Relaxed surfaces of LuMg2S3 (P-3m1)

Miller indices refer to the conventional cell with roughly a = 3.7 Å, c = 9.3 Å. A slab's termination, or an adsorbate's site, needn't be the most stable one. Unless it was free, the lattice is the bulk crystal's, which may come from another functional.

A (10-12) slab (5 Lu, 10 Mg and 15 S atoms), relaxed in r2SCAN:
30
Lattice="3.6802 0 0 0 11.2914 0 0 0 25.8882" pbc="T T F"
S 1.84 5.732 7.47
S 1.84 2.056 7.619
S 1.84 9.672 7.636
Mg 0 0.232 7.826
Mg 0 3.936 7.782
Lu 0 7.65 7.866
Mg 1.84 2.096 10.224
Lu 1.84 5.93 10.228
S 0 0.254 10.333
S 0 3.929 10.278
Mg 1.84 9.689 10.279
S 0 7.88 10.426
Mg 0 0.276 12.907
S 1.84 2.127 12.894
Lu 0 4.094 12.944
S 1.84 9.74 12.944
S 1.84 6.062 12.994
Mg 0 7.913 12.981
S 0 0.308 15.463
S 0 4.26 15.61
S 0 7.935 15.555
Mg 1.84 9.791 15.609
Lu 1.84 2.259 15.66
Mg 1.84 6.093 15.664
Lu 0 0.539 18.022
Mg 0 4.253 18.107
Mg 0 7.956 18.063
S 1.84 6.132 18.269
S 1.84 9.808 18.253
S 1.84 2.457 18.419

A (10-13) slab (10 Lu, 20 Mg and 30 S atoms), relaxed in r2SCAN:
60
Lattice="7.3604 0 0 1.8401 13.3523 0 0 0 26.3633" pbc="T T F"
S 7.363 3.624 7.379
Mg 2.11 4.722 7.904
Mg 5.248 4.709 7.899
S 3.68 7.078 8.27
S 7.361 7.155 8.298
Lu 1.846 8.835 8.893
Lu 5.515 8.834 8.893
S 3.68 10.806 9.085
S 7.361 10.8 9.101
Mg 7.361 2.778 9.633
Mg 1.839 12.566 9.636
Mg 5.522 12.564 9.639
Mg 3.68 2.79 9.732
S 1.842 0.952 9.782
S 5.519 0.953 9.781
S 1.847 4.593 10.533
S 5.514 4.593 10.532
Lu 3.68 6.497 10.94
Lu 7.36 6.471 10.908
S 1.836 8.44 11.437
S 5.524 8.44 11.437
Mg 3.68 10.288 11.702
Mg 7.361 10.292 11.707
S 1.842 12.056 12.112
S 5.519 12.055 12.111
Mg 1.839 0.592 12.295
Mg 5.522 0.591 12.294
S 3.68 2.313 12.765
S 7.36 2.319 12.765
Lu 1.84 4.223 13.182
Lu 5.52 4.223 13.182
S 3.68 6.128 13.598
S 7.36 6.133 13.598
Mg 1.841 7.855 14.068
Mg 5.519 7.855 14.069
S 3.679 9.743 14.252
S 7.362 9.744 14.252
Mg 1.841 11.511 14.662
Mg 5.52 11.507 14.657
S 1.844 0.007 14.927
S 5.517 0.006 14.926
Lu 7.36 1.949 15.423
Lu 3.68 1.975 15.455
S 1.834 3.854 15.831
S 5.526 3.853 15.831
Mg 7.361 5.657 16.631
S 1.838 7.494 16.582
S 5.522 7.494 16.582
Mg 3.679 5.669 16.73
Mg 3.681 9.233 16.728
Mg 7.359 9.235 16.724
S 1.84 10.993 17.279
S 5.52 10.998 17.262
Lu 3.675 12.964 17.47
Lu 7.366 12.965 17.47
S 3.68 1.291 18.065
S 7.361 1.369 18.093
Mg 1.57 3.725 18.459
Mg 5.792 3.737 18.464
S 3.678 4.823 18.984

A (10-11) slab (5 Lu, 10 Mg and 15 S atoms), relaxed in r2SCAN with the first 12 atoms held:
30
Lattice="3.6802 0 0 1.8401 9.85 0 0 0 29.7966" pbc="T T F"
S 1.84 8.675 12.196
Lu 3.68 6.756 12.663
S 1.84 4.838 13.13
Mg 3.68 3.08 13.651
S 1.84 1.316 14.171
Mg 1.84 9.401 14.69
S 3.68 7.644 15.212
Lu 1.84 5.725 15.679
S 3.68 3.806 16.145
Mg 1.84 2.049 16.667
S 3.68 0.284 17.186
Mg 3.68 8.37 17.706
Mg 3.68 5.526 7.628
S 1.84 3.464 8.096
Mg 3.68 1.844 8.712
S 3.68 9.794 9.09
Lu 1.84 7.828 9.364
S 3.68 5.97 10.217
Mg 1.84 4.136 10.526
S 3.68 2.394 11.187
Mg 1.84 0.604 11.598
S 1.84 6.581 18.183
Lu 3.68 4.708 18.638
S 1.84 2.787 19.147
Mg 3.68 0.903 20.031
S 3.68 8.992 20.209
Mg 1.84 7.274 20.6
S 3.68 5.569 21.282
Lu 1.84 3.574 21.61
S 3.68 1.964 22.286

A (0001) slab (6 Lu, 12 Mg and 18 S atoms), relaxed in r2SCAN with the first 18 atoms held:
36
Lattice="3.6802 0 0 1.8401 9.5614 0 0 0 32.3863" pbc="T T F"
S 3.68 2.125 12.117
S 1.84 5.312 12.117
S 3.68 8.499 12.117
Lu 0 0 13.782
Lu 1.84 3.187 13.782
Lu 3.68 6.374 13.782
S 1.84 1.062 15.446
S 3.68 4.25 15.446
S 1.84 7.437 15.446
Mg 3.68 2.125 16.94
Mg 1.84 5.312 16.94
Mg 3.68 8.499 16.94
S 0 0 18.442
S 1.84 3.187 18.442
S 3.68 6.374 18.442
Mg 1.84 1.062 19.944
Mg 3.68 4.25 19.944
Mg 1.84 7.437 19.944
Mg 1.84 0.002 6.035
Mg 1.84 7.528 7.603
Mg 3.68 1.992 7.679
S 1.84 3.139 9.046
S 3.68 6.444 9.085
S 1.84 9.543 9.193
Mg 3.68 4.297 10.31
Mg 1.84 1.05 10.459
Mg 1.84 7.433 10.576
S 3.68 2.125 21.425
S 1.84 5.312 21.425
S 3.68 8.499 21.425
Lu 1.84 3.186 23.256
Lu 3.68 6.374 23.256
Lu 1.84 9.56 23.256
S 1.84 1.062 24.604
S 3.68 4.249 24.603
S 1.84 7.436 24.604
